Relaxed surfaces of Mg3In3Bi (Cmmm)

Miller indices refer to the conventional cell with roughly a = 4.7 Å, b = 30.7 Å, c = 4.7 Å. A slab's termination, or an adsorbate's site, needn't be the most stable one. Unless it was free, the lattice is the bulk crystal's, which may come from another functional.

A (010) slab (2 Bi, 6 In and 6 Mg atoms), relaxed in r2SCAN:
14
Lattice="4.6098 0 0 0 4.6046 0 0 0 28.6968" pbc="T T F"
In 0 0 7.222
Bi 2.305 2.302 8.049
Mg 2.305 0 10.037
Mg 0 2.302 10.036
In 0 0 12.134
In 2.305 2.302 12.254
Mg 2.305 0 14.348
Mg 0 2.302 14.348
In 2.305 2.302 16.443
In 0 0 16.563
Mg 2.305 0 18.66
Mg 0 2.302 18.661
Bi 2.305 2.302 20.648
In 0 0 21.475

A (010) slab with Cl added as an adsorbate (4 Bi, 1 Cl, 12 In and 12 Mg atoms), relaxed in r2SCAN with the first 16 atoms held:
29
Lattice="4.6098 4.6046 0 -4.6098 4.6046 0 0 0 28.6968" pbc="T T F"
In 0 0 5.972
In 0 4.605 5.972
Bi -2.305 2.302 6.799
Bi 2.305 2.302 6.799
Mg 0 2.302 8.786
Mg -2.305 4.605 8.787
Mg 2.305 4.605 8.787
Mg 0 6.907 8.786
In 0 0 10.884
In 0 4.605 10.884
In -2.305 2.302 11.004
In 2.305 2.302 11.004
Mg 0 2.302 13.098
Mg -2.305 4.605 13.098
Mg 2.305 4.605 13.098
Mg 0 6.907 13.098
In -2.306 2.312 15.208
In -2.306 6.898 15.208
In -4.601 4.605 15.339
In -0.016 4.605 15.353
Mg 2.317 4.605 17.429
Mg -0.014 2.278 17.499
Mg -2.355 4.605 17.539
Mg -0.014 6.931 17.499
Bi 2.278 2.373 19.45
Bi 2.278 6.836 19.45
In -0.032 4.605 19.798
In -3.45 4.605 21.484
Cl -0.686 4.605 22.252

A (010) slab with Cl added as an adsorbate (4 Bi, 1 Cl, 12 In and 12 Mg atoms), relaxed in r2SCAN with the first 16 atoms held:
29
Lattice="4.6098 4.6046 0 -4.6098 4.6046 0 0 0 28.6968" pbc="T T F"
In 0 0 5.972
In 0 4.605 5.972
Bi -2.305 2.302 6.799
Bi 2.305 2.302 6.799
Mg 0 2.302 8.786
Mg -2.305 4.605 8.787
Mg 2.305 4.605 8.787
Mg 0 6.907 8.786
In 0 0 10.884
In 0 4.605 10.884
In -2.305 2.302 11.004
In 2.305 2.302 11.004
Mg 0 2.302 13.098
Mg -2.305 4.605 13.098
Mg 2.305 4.605 13.098
Mg 0 6.907 13.098
In -2.305 2.302 15.225
In 2.305 2.302 15.225
In 0 0 15.356
In 0 4.605 15.378
Mg 0 2.306 17.511
Mg -2.302 4.605 17.51
Mg 2.302 4.605 17.51
Mg 0 6.903 17.511
Bi -2.305 2.302 19.508
Bi 2.305 2.302 19.508
In 0 0 19.784
In 0 4.605 20.711
Cl 0 0 22.187

A (010) slab (4 Bi, 12 In and 12 Mg atoms), relaxed in r2SCAN with the first 16 atoms held:
28
Lattice="4.6098 4.6046 0 -4.6098 4.6046 0 0 0 28.6968" pbc="T T F"
In 0 0 5.972
In 0 4.605 5.972
Bi -2.305 2.302 6.799
Bi 2.305 2.302 6.799
Mg 0 2.302 8.786
Mg -2.305 4.605 8.787
Mg 2.305 4.605 8.787
Mg 0 6.907 8.786
In 0 0 10.884
In 0 4.605 10.884
In -2.305 2.302 11.004
In 2.305 2.302 11.004
Mg 0 2.302 13.098
Mg -2.305 4.605 13.098
Mg 2.305 4.605 13.098
Mg 0 6.907 13.098
In -2.301 2.303 15.229
In -2.301 6.906 15.229
In -4.604 4.605 15.385
In 0.006 4.605 15.368
Mg 0.012 2.311 17.514
Mg -2.287 4.605 17.516
Mg 2.306 4.605 17.511
Mg 0.012 6.898 17.514
Bi -2.286 2.3 19.481
Bi -2.286 6.909 19.481
In 0.015 4.605 20.303
In -4.601 4.605 20.44
